Relaxed point defects in Cd2GeSiP4 (I-4)

Each is one defect in a periodic cell, named by the atoms that it adds and removes. Nearby atoms may have rearranged, and its site needn't be the most stable one. Unless it was free, the lattice is the bulk crystal's, which may come from another functional.

One interstitial P atom (Cd12Ge6P25Si6, charge +2, atomic moments summing to 0.5 μB), loosely relaxed in r2SCAN+rVV10:
49
Lattice="2.8556 -8.5668 -5.3028 2.8556 8.5668 -5.3028 8.5668 -2.8556 5.3028" pbc="T T T"
Cd 5.685 -0.124 -10.49
Cd 5.683 2.868 -7.965
Cd 6.852 -2.752 -7.875
P 3.931 -4.494 -6.661
P 4.227 1.237 -6.632
P 7.401 -0.921 -6.461
Ge 5.674 -5.644 -5.392
Ge 5.646 0.042 -5.264
Ge 11.401 0.007 -5.31
Cd 8.632 -2.862 -5.209
P 4.7 4.039 -4.164
P 4.471 -7.118 -4.006
P 6.879 -4.215 -4.013
P 4.461 -1.456 -3.965
P 10.267 -1.481 -3.915
P 6.953 1.427 -3.941
P 12.478 -4.373 -3.822
Si 5.772 -8.417 -2.701
Cd 8.567 -5.642 -2.716
Si 5.69 -2.843 -2.708
Cd 8.568 -0.066 -2.651
Cd 2.769 -0.024 -2.668
Si 5.762 2.78 -2.66
Si 11.368 2.853 -2.677
Cd 8.503 5.705 -2.68
Si 11.375 -2.836 -2.533
P 7.181 -7.288 -1.395
P 4.349 -4.073 -1.423
P 1.343 -1.684 -1.352
P 7.032 -1.636 -1.376
P 4.229 1.686 -1.448
P 9.977 1.653 -1.406
P 7.042 4.065 -1.378
P 9.956 -9.89 -1.272
P 9.927 -4.012 -1.34
Ge 2.917 -2.845 -0.106
Cd 5.585 0.007 -0.082
Ge 8.442 2.785 -0.063
Cd 5.707 -5.727 -0.026
Ge 8.455 -2.838 0.007
Cd 11.281 0 0.001
Cd 11.269 -5.602 0.083
P 7.227 1.34 1.323
P 9.725 -7.113 1.378
P 7.296 -4.323 1.36
P 4.014 -1.374 1.356
P 9.677 -1.41 1.37
P 10.29 2.154 2.075
Si 8.356 -0.122 2.63

One interstitial P atom (Cd12Ge6P25Si6, charge +4, atomic moments summing to 0.5 μB), relaxed in r2SCAN+rVV10:
49
Lattice="2.8556 -8.5668 -5.3028 2.8556 8.5668 -5.3028 8.5668 -2.8556 5.3028" pbc="T T T"
Cd 5.705 -2.861 -8.001
Si 8.408 -0.012 -8.018
Cd 5.703 2.819 -7.955
P 7.121 -1.215 -6.681
P 4.249 1.223 -6.655
P 4.279 -4.465 -6.637
Ge 5.72 -5.709 -5.333
Cd 8.525 -2.816 -5.324
Ge 5.698 0.011 -5.327
Cd 2.892 2.898 -5.316
Cd 2.895 -2.868 -5.245
Cd 2.844 8.376 -5.238
Ge 11.382 -0.009 -5.052
P 4.437 -7.168 -4.042
P 6.899 -4.244 -3.983
P 6.955 1.454 -3.997
P 4.549 4.297 -3.962
P 12.533 -4.283 -3.905
P 10.138 -1.507 -3.868
P 4.535 -1.441 -3.943
P 8.545 -8.572 -2.75
Si 5.724 -2.851 -2.698
Cd 2.869 -0.004 -2.695
Si 5.736 2.854 -2.731
Cd 8.578 -5.454 -2.612
Si 11.408 -2.839 -2.598
Cd 8.533 0.032 -2.628
Si 11.422 2.835 -2.586
Cd 8.582 5.476 -2.639
P 9.951 -9.672 -1.371
P 7.138 -7.479 -1.417
P 4.351 -4.08 -1.437
P 7.153 -1.719 -1.383
P 1.442 -1.648 -1.379
P 4.3 1.702 -1.443
P 10.097 -4.04 -1.255
P 9.994 1.646 -1.33
P 7.016 4.044 -1.329
Cd 5.71 -0.003 -0.349
Ge 2.891 -2.925 -0.095
Ge 8.619 -2.823 0.036
Ge 8.524 2.894 -0.048
Cd 5.698 -5.588 0.062
P 7.449 -4.34 1.349
P 9.788 -7.073 1.42
P 9.824 -1.353 1.361
P 4.121 -1.34 1.411
P 7.283 1.335 1.464
Si 8.688 0.012 2.668

One interstitial Cd atom (Cd13Ge6P24Si6, charge +2), loosely relaxed in r2SCAN+rVV10:
49
Lattice="2.8556 -8.5668 -5.3028 2.8556 8.5668 -5.3028 8.5668 -2.8556 5.3028" pbc="T T T"
Cd 5.721 -0.014 -10.588
Cd 5.709 -2.87 -7.984
Cd 5.697 2.872 -7.941
P 4.191 -4.451 -6.685
P 7.151 -1.199 -6.724
P 4.253 1.191 -6.672
Ge 5.565 -5.684 -5.332
Cd 8.572 -2.729 -5.335
Ge 5.715 -0.012 -5.341
Ge 11.425 -0.006 -5.274
Cd 2.869 2.816 -5.304
Cd 2.859 -2.845 -5.245
Cd 8.565 -5.72 -5.053
P 6.832 -4.216 -3.951
P 6.918 1.439 -3.985
P 4.494 4.26 -3.99
P 4.476 -7.167 -3.938
P 12.638 -4.241 -3.941
P 4.544 -1.463 -3.947
P 10.226 -1.466 -3.93
Si 5.703 2.849 -2.785
Si 5.699 -8.556 -2.68
Si 11.428 -2.86 -2.66
Cd 2.795 -0.107 -2.725
Cd 8.577 0.022 -2.676
Si 5.7 -2.812 -2.597
Cd 8.56 -5.69 -2.286
P 4.233 1.668 -1.458
P 7.175 4.04 -1.458
P 4.326 -4.055 -1.356
P 7.159 -1.651 -1.377
P 10.091 1.607 -1.395
P 10.033 -9.773 -1.31
P 7.064 -7.413 -1.308
P 10.076 -4.005 -1.284
P 1.372 -1.659 -1.348
Cd 5.709 -5.694 0.014
Ge 2.851 -2.858 -0.031
Ge 8.566 -2.835 0.041
Cd 5.704 -0.12 -0.028
Ge 8.711 2.831 -0.041
P 4.028 -1.392 1.348
P 7.445 1.364 1.344
P 9.772 -7.098 1.36
P 7.359 -4.317 1.366
P 9.769 -1.371 1.387
Si 8.579 -5.712 2.638
Cd 5.769 -2.747 2.586
Si 8.562 -0.04 2.709

One interstitial Si atom (Cd12Ge6P24Si7, charge +4), relaxed in r2SCAN+rVV10:
49
Lattice="2.8556 -8.5668 -5.3028 2.8556 8.5668 -5.3028 8.5668 -2.8556 5.3028" pbc="T T T"
Cd 6.003 -2.865 -8.043
P 4.23 -4.499 -6.839
P 7.197 -1.152 -6.691
P 4.265 1.214 -6.688
Cd 8.627 -2.798 -5.383
Ge 5.718 0.017 -5.341
Cd 8.556 2.806 -5.319
Ge 5.774 -5.65 -5.232
Cd 2.909 -2.859 -4.981
P 4.561 4.163 -4.062
P 6.931 -4.094 -4.013
P 10.214 -1.417 -4.001
P 6.92 1.434 -3.959
P 4.527 -7.106 -3.923
P 12.539 -4.335 -3.916
P 4.572 -1.402 -3.906
Si 5.734 -8.555 -2.699
Cd 8.314 -5.701 -2.71
Si 11.43 -2.735 -2.714
Cd 8.552 -0.014 -2.696
Si 5.718 2.829 -2.707
Si 11.44 2.821 -2.662
Cd 2.873 -5.681 -2.619
Si 5.743 -2.818 -2.608
Cd 2.873 -0.038 -2.579
Si 11.437 -5.729 -2.489
P 10.076 -4.113 -1.513
P 7.113 -7.404 -1.36
P 4.378 -4.067 -1.372
P 1.415 -1.724 -1.351
P 10.067 1.579 -1.418
P 4.28 1.724 -1.367
P 7.074 4.06 -1.42
P 10.048 -9.862 -1.334
P 7.182 -1.655 -1.315
Ge 8.577 2.825 -0.229
Cd 0.194 0.017 -0.056
Cd 5.592 -0.031 -0.081
Ge 8.606 -8.578 -0.046
Ge 2.917 -2.894 -0.03
Cd 11.404 -0.049 -0.023
Ge 8.502 -2.94 0.088
P 9.835 -1.508 1.327
P 9.766 -7.145 1.355
P 7.333 -4.405 1.373
P 4.064 -1.416 1.362
P 7.477 1.415 1.403
Cd 5.72 -2.867 2.619
Si 8.584 -0.2 2.608

One interstitial Si atom (Cd12Ge6P24Si7, charge +3, atomic moments summing to 0.5 μB), relaxed in r2SCAN+rVV10:
49
Lattice="2.8556 -8.5668 -5.3028 2.8556 8.5668 -5.3028 8.5668 -2.8556 5.3028" pbc="T T T"
Cd 5.946 -2.868 -8.016
P 4.2 -4.475 -6.758
P 7.2 -1.173 -6.677
P 4.269 1.209 -6.678
Cd 8.61 -2.831 -5.351
Ge 5.765 -5.682 -5.27
Ge 5.725 0.009 -5.335
Cd 8.574 2.826 -5.312
Cd 2.898 -2.863 -4.981
P 12.574 -4.293 -3.98
P 6.931 -4.153 -3.99
P 10.214 -1.446 -3.983
P 6.93 1.444 -3.969
P 4.546 4.183 -4.042
P 4.53 -7.136 -3.937
P 4.57 -1.407 -3.904
Si 5.729 -8.566 -2.688
Cd 8.367 -5.715 -2.679
Si 11.436 -2.766 -2.692
Cd 8.555 -0.017 -2.699
Si 5.717 2.827 -2.712
Cd 2.89 -5.702 -2.624
Si 11.441 -5.719 -2.55
Si 5.743 -2.828 -2.625
Cd 2.866 -0.016 -2.61
P 7.109 -7.41 -1.35
P 4.373 -4.063 -1.371
P 10.115 -4.134 -1.436
P 1.425 -1.711 -1.371
P 10.07 1.592 -1.429
P 4.302 1.7 -1.377
P 7.073 4.065 -1.434
P 10.043 -9.845 -1.338
P 7.155 -1.642 -1.326
Ge 8.577 2.832 -0.234
Cd 0.159 -0.001 -0.056
Cd 5.614 -0.021 -0.075
Ge 8.596 -8.587 -0.028
Ge 2.907 -2.884 -0.031
Ge 8.52 -2.903 0.041
Cd 11.407 -0.038 -0.018
P 9.812 -1.471 1.331
P 9.764 -7.158 1.377
P 7.355 -4.37 1.361
P 4.064 -1.406 1.352
P 7.447 1.395 1.352
Si 8.586 -5.733 2.628
Cd 5.724 -2.856 2.613
Si 8.581 -0.155 2.628

One interstitial Ge atom (Cd12Ge7P24Si6, charge +4), loosely relaxed in r2SCAN+rVV10:
49
Lattice="2.8556 -8.5668 -5.3028 2.8556 8.5668 -5.3028 8.5668 -2.8556 5.3028" pbc="T T T"
Cd 5.704 -2.86 -8.009
Si 8.387 -0.026 -7.978
Cd 5.691 2.819 -7.98
P 7.09 -1.225 -6.655
P 4.243 1.23 -6.658
P 4.308 -4.445 -6.599
Ge 5.732 -5.708 -5.299
Cd 8.518 -2.813 -5.307
Ge 5.682 0.023 -5.314
Cd 2.878 2.898 -5.31
Cd 2.908 -2.847 -5.223
Cd 2.843 8.373 -5.243
Ge 11.396 -0.022 -5.101
P 4.441 -7.181 -4.034
P 6.913 -4.246 -3.954
P 6.959 1.462 -4.004
P 4.547 4.294 -3.966
P 12.533 -4.292 -3.91
P 10.158 -1.507 -3.89
P 4.533 -1.42 -3.91
Ge 8.564 -8.602 -2.892
Si 5.725 -2.845 -2.687
Cd 2.849 0.005 -2.666
Cd 8.536 0.017 -2.651
Si 5.738 2.852 -2.731
Cd 8.604 -5.44 -2.585
Si 11.41 -2.837 -2.605
Si 11.416 2.83 -2.613
Cd 8.555 5.455 -2.645
P 4.35 -4.098 -1.457
P 10.001 -9.701 -1.361
P 7.123 -7.475 -1.425
P 1.423 -1.663 -1.387
P 7.156 -1.716 -1.367
P 9.996 1.64 -1.355
P 4.296 1.709 -1.427
P 7.001 4.041 -1.318
P 10.108 -4.014 -1.231
Cd 5.705 -0.001 -0.372
Ge 2.875 -2.951 -0.136
Ge 8.538 2.893 -0.08
Cd 5.71 -5.593 0.038
Ge 8.621 -2.807 0.055
P 7.439 -4.331 1.344
P 9.774 -7.072 1.387
P 4.009 -1.431 1.427
P 9.816 -1.338 1.383
P 7.382 1.434 1.5
Si 8.714 0.038 2.717

One interstitial Ge atom (Cd12Ge7P24Si6, charge +2), relaxed in r2SCAN+rVV10:
49
Lattice="2.8556 -8.5668 -5.3028 2.8556 8.5668 -5.3028 8.5668 -2.8556 5.3028" pbc="T T T"
Cd 5.806 -2.575 -7.629
P 4.459 1.006 -6.861
P 4.194 -4.546 -6.637
P 7.374 -1.123 -6.484
Cd 3.057 2.556 -5.669
Ge 5.704 -5.741 -5.296
Ge 11.394 -0.019 -5.313
Cd 8.613 -2.931 -5.173
Ge 5.768 -0.015 -5.24
P 4.483 -7.195 -3.965
P 12.586 -4.334 -3.995
P 4.382 4.226 -3.993
P 6.855 -4.255 -3.923
P 4.492 -1.455 -3.947
P 10.245 -1.476 -3.903
P 6.887 1.528 -3.93
Si 5.732 -8.533 -2.67
Cd 8.545 -5.689 -2.652
Cd 2.898 -5.647 -2.73
Si 11.419 -2.931 -2.685
Cd 2.839 0.02 -2.676
Cd 8.522 -0.019 -2.678
Si 5.611 2.841 -2.66
Si 5.659 -2.857 -2.642
P 7.122 -7.353 -1.372
P 10.027 -4.066 -1.366
P 7.079 -1.662 -1.381
P 1.352 -1.634 -1.422
P 10.019 1.639 -1.401
P 7.011 4.107 -1.445
P 9.968 -9.839 -1.342
P 4.274 -4.055 -1.335
P 4.291 1.629 -1.345
Ge 8.423 2.865 -0.116
Cd 5.706 -5.709 -0.027
Cd 11.398 -5.689 0.024
Ge 8.55 -2.855 -0.049
Ge 2.772 -2.825 -0.05
Cd 5.672 -0.057 -0.013
Cd 11.408 5.669 0.006
P 9.745 -7.113 1.329
P 7.35 -4.307 1.325
P 3.987 -1.411 1.34
P 9.758 -1.357 1.32
P 7.298 1.374 1.341
Ge 10.35 1.389 1.289
Si 8.553 -5.708 2.589
Cd 5.676 -2.851 2.571
Si 8.46 -0.057 2.679

One interstitial Ge atom (Cd12Ge7P24Si6, charge +3, atomic moments summing to 0.5 μB), relaxed in r2SCAN+rVV10:
49
Lattice="2.8556 -8.5668 -5.3028 2.8556 8.5668 -5.3028 8.5668 -2.8556 5.3028" pbc="T T T"
Cd 5.708 -2.861 -7.994
Si 8.42 -0.019 -7.981
Cd 5.701 2.829 -7.958
P 7.115 -1.224 -6.659
P 4.249 1.217 -6.657
P 4.294 -4.464 -6.622
Ge 5.723 -5.711 -5.305
Cd 8.532 -2.827 -5.305
Ge 5.692 0.012 -5.311
Cd 2.871 2.878 -5.321
Cd 2.893 -2.861 -5.247
Cd 2.862 8.421 -5.246
Ge 11.4 -0.013 -5.11
P 4.455 -7.171 -4.004
P 6.908 -4.249 -3.957
P 6.935 1.463 -3.977
P 4.52 4.267 -3.966
P 12.57 -4.266 -3.916
P 10.165 -1.502 -3.885
P 4.53 -1.445 -3.928
Ge 8.558 -8.574 -2.839
Si 5.718 -2.859 -2.68
Cd 2.857 -0.009 -2.677
Si 5.72 2.858 -2.711
Cd 8.59 -5.506 -2.604
Si 11.418 -2.846 -2.613
Cd 8.545 0.026 -2.648
Si 11.416 2.844 -2.621
Cd 8.559 5.529 -2.647
P 4.335 -4.081 -1.418
P 1.416 -1.654 -1.381
P 7.154 -1.711 -1.388
P 4.287 1.7 -1.426
P 10.007 1.652 -1.355
P 10.041 -9.718 -1.323
P 7.073 -7.429 -1.349
P 10.093 -4.038 -1.267
P 7.029 4.052 -1.333
Cd 5.706 -0.004 -0.353
Ge 2.849 -2.931 -0.094
Ge 8.56 2.906 -0.058
Ge 8.607 -2.83 0.03
Cd 5.69 -5.611 0.054
P 7.418 -4.322 1.349
P 9.783 -7.076 1.403
P 4.022 -1.393 1.359
P 9.814 -1.367 1.364
P 7.393 1.402 1.414
Si 8.699 0.021 2.678

One interstitial Ge atom (Cd12Ge7P24Si6, charge +1, atomic moments summing to 0.5 μB), loosely relaxed in r2SCAN+rVV10:
49
Lattice="2.8556 -8.5668 -5.3028 2.8556 8.5668 -5.3028 8.5668 -2.8556 5.3028" pbc="T T T"
Cd 5.634 -1.695 -8.018
P 4.321 1.103 -6.801
P 4.246 -4.649 -6.691
P 7.36 -1.096 -6.47
Cd 2.911 -2.867 -5.395
Ge 5.738 -5.788 -5.296
Cd 8.596 -2.985 -5.257
Cd 8.544 2.815 -5.344
Ge 5.642 5.666 -5.283
Ge 5.712 0.019 -5.236
P 12.339 -3.984 -4.211
P 4.486 -1.487 -3.958
P 10.11 -1.384 -3.954
P 4.538 3.981 -4.042
P 4.493 -7.198 -3.935
P 6.871 -4.277 -3.939
P 6.901 1.484 -3.925
Ge 2.271 4.514 -3.553
Cd 2.849 -5.668 -2.703
Cd 8.605 -5.697 -2.71
Si 5.669 -2.885 -2.65
Si 11.286 -2.784 -2.692
Cd 8.463 -0.009 -2.66
Cd 8.494 5.628 -2.664
Si 5.756 -8.524 -2.635
Cd 2.809 -0.07 -2.649
Si 5.686 2.762 -2.593
P 9.945 -9.825 -1.404
P 7.161 -7.316 -1.399
P 10.021 -4.066 -1.378
P 1.337 -1.727 -1.361
P 7.076 -1.709 -1.36
P 10.043 1.581 -1.434
P 4.278 -4.073 -1.343
P 4.302 1.543 -1.339
P 7.083 3.963 -1.348
Cd 11.361 -0.269 -0.224
Ge 8.541 -8.574 -0.029
Ge 8.507 -2.943 -0.014
Cd 5.686 -0.103 0.04
Ge 8.574 2.738 -0.034
P 9.786 -7.101 1.274
P 7.304 -4.376 1.346
P 9.725 -1.497 1.327
P 7.353 1.331 1.347
P 3.987 -1.446 1.396
Si 8.545 -5.765 2.58
Si 8.509 -0.107 2.623
Cd 8.607 -2.802 5.191

Cd in place of one P atom (Cd13Ge6P23Si6, charge +3), relaxed in r2SCAN+rVV10:
48
Lattice="2.8556 -8.5668 -5.3028 2.8556 8.5668 -5.3028 8.5668 -2.8556 5.3028" pbc="T T T"
Cd 5.623 -2.954 -8.036
Cd 5.693 2.85 -7.974
P 7.227 -1.354 -6.794
P 4.267 1.159 -6.69
P 4.234 -4.517 -6.635
Ge 5.674 -0.262 -5.516
Ge 5.658 -5.716 -5.259
Cd 8.519 -2.827 -5.193
P 12.637 -4.246 -3.967
P 4.505 -1.481 -3.967
P 10.271 -1.517 -3.975
P 4.542 4.216 -4.021
P 4.474 -7.198 -3.938
P 6.907 -4.288 -3.922
Cd 6.901 1.483 -3.912
Si 5.702 -8.591 -2.703
Si 5.705 -2.878 -2.676
Cd 2.855 0.028 -2.708
Cd 8.55 -5.743 -2.616
Si 11.418 -2.918 -2.633
Cd 8.841 -0.182 -2.441
Si 5.538 3.175 -2.36
P 4.303 -4.079 -1.361
P 1.426 -1.641 -1.388
P 7.061 -1.623 -1.385
P 4.292 1.681 -1.35
P 10.028 1.714 -1.357
P 10.055 -9.774 -1.346
P 7.086 -7.46 -1.343
P 9.989 -4.059 -1.346
P 7.153 4.147 -1.283
Cd 6.017 -5.537 -0.229
Ge 8.606 -8.588 0.005
Cd 11.361 -5.724 -0.008
Ge 2.882 -2.812 -0.017
Ge 8.561 -2.806 -0.003
Cd 0.018 -0.024 -0.026
Cd 5.707 0.036 -0.01
Cd 11.412 -0.048 -0.029
Ge 8.549 2.839 0.067
P 4.085 -1.372 1.329
P 9.749 -7.109 1.371
P 7.368 -4.247 1.409
P 9.764 -1.36 1.358
P 7.331 1.384 1.38
Si 8.585 -5.689 2.635
Cd 5.706 -2.779 2.659
Si 8.555 0.006 2.661

Cd in place of one P atom (Cd13Ge6P23Si6, charge -1), relaxed in r2SCAN+rVV10:
48
Lattice="2.8556 -8.5668 -5.3028 2.8556 8.5668 -5.3028 8.5668 -2.8556 5.3028" pbc="T T T"
Cd 5.63 -2.954 -8.03
Si 8.533 -0.076 -7.952
Cd 5.659 2.858 -7.793
P 7.115 -1.341 -6.777
P 4.167 1.09 -6.668
P 4.164 -4.513 -6.627
Ge 5.65 -0.163 -5.388
Ge 11.451 -0.065 -5.33
Cd 2.91 2.816 -5.29
Cd 2.895 8.498 -5.29
Ge 5.549 -5.727 -5.185
Cd 8.42 -2.8 -5.208
Ge 5.734 5.649 -5.248
Cd 8.809 2.61 -5.114
P 4.406 -1.583 -3.953
P 10.211 -1.499 -3.987
P 6.818 -4.264 -3.894
P 12.604 -4.255 -3.937
Cd 6.751 1.443 -3.868
P 4.509 4.212 -3.915
P 4.4 -7.212 -3.82
Cd 8.861 0.193 -2.759
Cd 8.533 -5.715 -2.703
Si 11.368 -2.881 -2.69
Cd 2.92 0.04 -2.665
Si 5.643 -2.884 -2.601
Cd 8.526 5.68 -2.634
Si 5.612 2.958 -2.38
P 7.122 -1.537 -1.503
P 10.069 -9.832 -1.363
P 7.168 -7.464 -1.442
P 9.963 -4.056 -1.386
P 1.49 -1.669 -1.359
P 10.124 1.749 -1.254
P 4.409 -4.171 -1.175
P 4.189 1.732 -1.218
P 7.054 4.178 -1.191
Ge 8.548 -2.764 -0.059
Cd 11.286 -5.75 0.007
Cd 5.691 0.012 -0.048
Ge 8.542 2.885 0.021
P 4.07 -1.399 1.344
P 7.354 1.379 1.34
P 9.727 -7.153 1.416
P 7.405 -4.25 1.355
P 9.781 -1.371 1.354
Si 8.551 -0.015 2.641
Si 8.602 -5.653 2.662

Cd in place of one P atom (Cd13Ge6P23Si6, charge -2, atomic moments summing to 0.4 μB), relaxed in r2SCAN+rVV10:
48
Lattice="2.8556 -8.5668 -5.3028 2.8556 8.5668 -5.3028 8.5668 -2.8556 5.3028" pbc="T T T"
Cd 5.608 -2.919 -8.01
Si 8.552 -0.076 -7.951
Cd 5.69 2.859 -7.782
P 7.12 -1.322 -6.772
P 4.183 1.089 -6.686
P 4.148 -4.505 -6.628
Ge 5.673 -0.125 -5.373
Ge 11.447 -0.066 -5.327
Cd 2.941 2.78 -5.257
Cd 2.9 8.497 -5.294
Ge 5.554 -5.716 -5.2
Cd 8.422 -2.799 -5.212
Ge 5.749 5.649 -5.249
Cd 8.763 2.64 -5.099
P 12.594 -4.258 -3.958
P 4.392 -1.557 -3.995
P 10.216 -1.508 -3.988
P 6.801 -4.24 -3.893
P 4.48 4.268 -3.901
P 4.419 -7.216 -3.829
Cd 6.795 1.413 -3.822
Cd 8.519 -5.699 -2.7
Si 11.368 -2.884 -2.697
Cd 2.909 0.04 -2.665
Cd 8.828 0.14 -2.741
Si 5.631 -2.828 -2.622
Si 11.449 2.858 -2.596
Cd 8.541 5.651 -2.639
Si 5.618 2.979 -2.441
P 7.13 -1.513 -1.518
P 10.069 -9.832 -1.367
P 7.157 -7.445 -1.424
P 9.96 -4.048 -1.392
P 1.49 -1.684 -1.352
P 4.435 -4.142 -1.198
P 10.124 1.681 -1.223
P 4.199 1.76 -1.248
P 7.048 4.166 -1.196
Cd 5.694 0.035 -0.084
Cd 11.263 -5.74 0.01
Ge 8.5 -2.801 -0.047
Ge 8.542 2.857 0.007
P 4.095 -1.395 1.34
P 9.765 -1.388 1.346
P 7.343 1.38 1.348
P 9.737 -7.171 1.426
P 7.432 -4.312 1.403
Si 8.554 -0.02 2.632

Cd in place of one Si atom (Cd13Ge6P24Si5, charge -2), relaxed in r2SCAN+rVV10:
48
Lattice="2.8556 -8.5668 -5.3028 2.8556 8.5668 -5.3028 8.5668 -2.8556 5.3028" pbc="T T T"
Cd 5.719 -0.014 -10.574
Cd 5.778 -2.935 -7.97
Si 8.571 -0.057 -7.946
Cd 5.642 2.882 -7.863
P 7.226 -1.308 -6.676
P 4.268 -4.532 -6.632
P 4.256 1.144 -6.614
Cd 2.877 -2.842 -5.31
Ge 5.801 -0.068 -5.346
Ge 5.642 -5.81 -5.226
Cd 8.612 -2.855 -5.192
P 4.399 4.316 -4.158
P 7.03 1.345 -4.102
P 4.519 -1.444 -3.953
P 6.864 -4.265 -3.931
P 10.283 -1.435 -3.882
P 4.427 -7.196 -3.809
P 12.704 -4.271 -3.846
Cd 8.587 -5.702 -2.704
Si 5.685 -2.854 -2.658
Cd 8.532 -0.028 -2.697
Cd 2.854 0.056 -2.689
Si 11.466 -2.867 -2.645
Cd 5.715 2.86 -2.631
Cd 8.6 5.704 -2.608
P 1.348 -1.581 -1.467
P 10.077 -9.76 -1.356
P 7.154 -7.401 -1.414
P 4.286 -4.007 -1.354
P 10.03 -4.047 -1.375
P 7.082 -1.647 -1.359
P 9.961 1.695 -1.438
P 4.185 1.534 -1.192
P 7.234 4.183 -1.189
Cd 5.714 -5.74 -0.089
Ge 2.755 -2.794 -0.063
Cd 11.371 0.038 -0.121
Ge 8.591 -8.571 -0.007
Ge 8.559 -2.838 -0.019
Ge 8.633 2.926 0.036
Cd 5.686 -0.022 0.074
P 9.771 -7.077 1.349
P 7.334 -4.315 1.296
P 9.769 -1.352 1.314
P 7.41 1.403 1.341
P 4.03 -1.454 1.378
Si 8.524 -5.692 2.609
Si 8.589 0.02 2.648

Cd in place of one Si atom (Cd13Ge6P24Si5, charge -1, atomic moments summing to 0.6 μB), relaxed in r2SCAN+rVV10:
48
Lattice="2.8556 -8.5668 -5.3028 2.8556 8.5668 -5.3028 8.5668 -2.8556 5.3028" pbc="T T T"
Cd 5.717 -0.011 -10.571
Cd 5.79 -2.955 -7.949
Si 8.563 -0.053 -7.943
Cd 5.644 2.886 -7.879
P 7.227 -1.306 -6.66
P 4.275 -4.535 -6.625
P 4.251 1.156 -6.632
Ge 5.773 -0.067 -5.352
Cd 2.877 -2.844 -5.307
Ge 5.641 -5.807 -5.208
Cd 8.607 -2.872 -5.196
P 4.401 4.296 -4.2
P 7.018 1.387 -4.139
P 4.513 -1.44 -3.952
P 6.875 -4.271 -3.928
P 10.272 -1.443 -3.895
P 4.423 -7.199 -3.81
P 12.716 -4.272 -3.837
Cd 8.589 -5.707 -2.692
Si 5.698 -2.846 -2.671
Cd 2.845 0.041 -2.679
Cd 8.522 -0.008 -2.688
Si 11.459 -2.872 -2.642
Cd 5.709 2.869 -2.587
P 1.342 -1.588 -1.452
P 7.154 -7.406 -1.413
P 10.033 -4.052 -1.372
P 4.298 -4.008 -1.379
P 7.083 -1.638 -1.362
P 9.955 1.701 -1.427
P 10.078 -9.757 -1.345
P 4.17 1.533 -1.194
P 7.268 4.193 -1.206
Cd 5.734 -5.716 -0.118
Ge 2.79 -2.793 -0.078
Cd 11.337 -0.004 -0.124
Ge 8.589 -8.57 -0.005
Ge 8.564 -2.841 -0.022
Cd 5.684 -0.027 0.068
Ge 8.634 2.921 0.066
P 9.767 -7.078 1.35
P 7.333 -4.309 1.295
P 9.761 -1.363 1.33
P 7.402 1.396 1.344
P 4.029 -1.451 1.383
Si 8.529 -5.692 2.608
Cd 5.768 -2.839 2.681
Si 8.587 0.022 2.66

Cd in place of one Ge atom (Cd13Ge5P24Si6, charge -2), relaxed in r2SCAN+rVV10:
48
Lattice="2.8556 -8.5668 -5.3028 2.8556 8.5668 -5.3028 8.5668 -2.8556 5.3028" pbc="T T T"
Cd 5.701 -0.007 -10.561
Cd 5.728 -2.86 -8.027
Cd 5.683 2.839 -7.992
P 7.242 -1.249 -6.843
P 4.132 1.276 -6.773
P 4.253 -4.497 -6.679
Ge 5.72 -5.708 -5.319
Cd 2.866 -2.855 -5.279
Cd 8.474 -2.81 -5.344
Cd 5.707 -0.002 -5.323
Ge 11.383 0.007 -5.314
Cd 2.86 2.829 -5.302
Ge 5.736 5.665 -5.306
Cd 8.587 2.792 -5.21
P 4.545 -7.189 -3.962
P 10.117 -1.437 -4.003
P 4.542 4.207 -3.954
P 6.896 -4.244 -3.941
P 12.572 -4.206 -3.911
P 4.445 -1.57 -3.834
P 6.983 1.505 -3.8
Si 5.766 -8.644 -2.732
Cd 8.56 -5.698 -2.653
Si 11.343 -2.765 -2.687
Si 5.638 -2.926 -2.619
Cd 2.876 -0.027 -2.613
Cd 8.587 0.027 -2.575
Si 5.797 2.893 -2.63
Si 11.428 2.851 -2.63
Cd 8.565 5.715 -2.642
P 7.093 -7.378 -1.399
P 10.038 -4.053 -1.365
P 7.111 -1.722 -1.377
P 4.341 1.698 -1.383
P 10.033 -9.758 -1.344
P 4.326 -4.171 -1.305
P 1.389 -1.672 -1.314
P 10.056 1.686 -1.293
P 7.095 4.121 -1.284
Cd 5.768 0.019 -0.094
Ge 8.573 -2.874 0.007
Ge 8.566 2.895 0.012
P 9.735 -7.086 1.333
P 4.154 -1.398 1.256
P 7.367 1.396 1.35
P 7.379 -4.32 1.388
P 9.77 -1.404 1.386
Si 8.568 0.002 2.649

Cd in place of one Ge atom (Cd13Ge5P24Si6, charge -1, atomic moments summing to 0.6 μB), relaxed in r2SCAN+rVV10:
48
Lattice="2.8556 -8.5668 -5.3028 2.8556 8.5668 -5.3028 8.5668 -2.8556 5.3028" pbc="T T T"
Cd 5.704 0 -10.57
Cd 5.705 -2.889 -8.037
P 7.219 -1.242 -6.879
P 4.137 1.275 -6.81
P 4.249 -4.499 -6.672
Ge 5.724 -5.7 -5.317
Cd 2.861 -2.863 -5.275
Cd 8.457 -2.787 -5.345
Cd 5.722 0.003 -5.293
Ge 11.392 0.002 -5.318
Cd 2.862 2.819 -5.29
Ge 5.739 5.666 -5.306
Cd 8.6 2.807 -5.224
P 4.554 -7.191 -3.974
P 10.124 -1.432 -3.993
P 4.552 4.196 -3.957
P 6.901 -4.233 -3.943
P 12.587 -4.216 -3.926
P 4.423 -1.554 -3.834
P 6.979 1.544 -3.808
Si 5.778 -8.633 -2.743
Cd 2.861 -5.726 -2.711
Cd 8.551 -5.698 -2.655
Si 11.336 -2.808 -2.699
Si 5.648 -2.909 -2.625
Cd 2.862 -0.026 -2.592
Cd 8.578 0.02 -2.583
Si 11.429 2.845 -2.625
Si 5.782 2.901 -2.59
P 7.092 -7.377 -1.391
P 10.032 -4.062 -1.358
P 7.11 -1.71 -1.376
P 4.338 1.69 -1.366
P 10.035 -9.763 -1.348
P 4.33 -4.16 -1.318
P 1.382 -1.683 -1.304
P 10.037 1.675 -1.303
P 7.101 4.138 -1.274
Cd 5.767 0.016 -0.077
Ge 8.58 -2.865 0.009
Ge 8.554 2.889 0.024
P 9.737 -7.098 1.344
P 4.155 -1.41 1.264
P 7.388 -4.321 1.38
P 9.777 -1.405 1.392
P 7.36 1.394 1.36
Cd 5.722 -2.857 2.657
Si 8.567 0.002 2.652
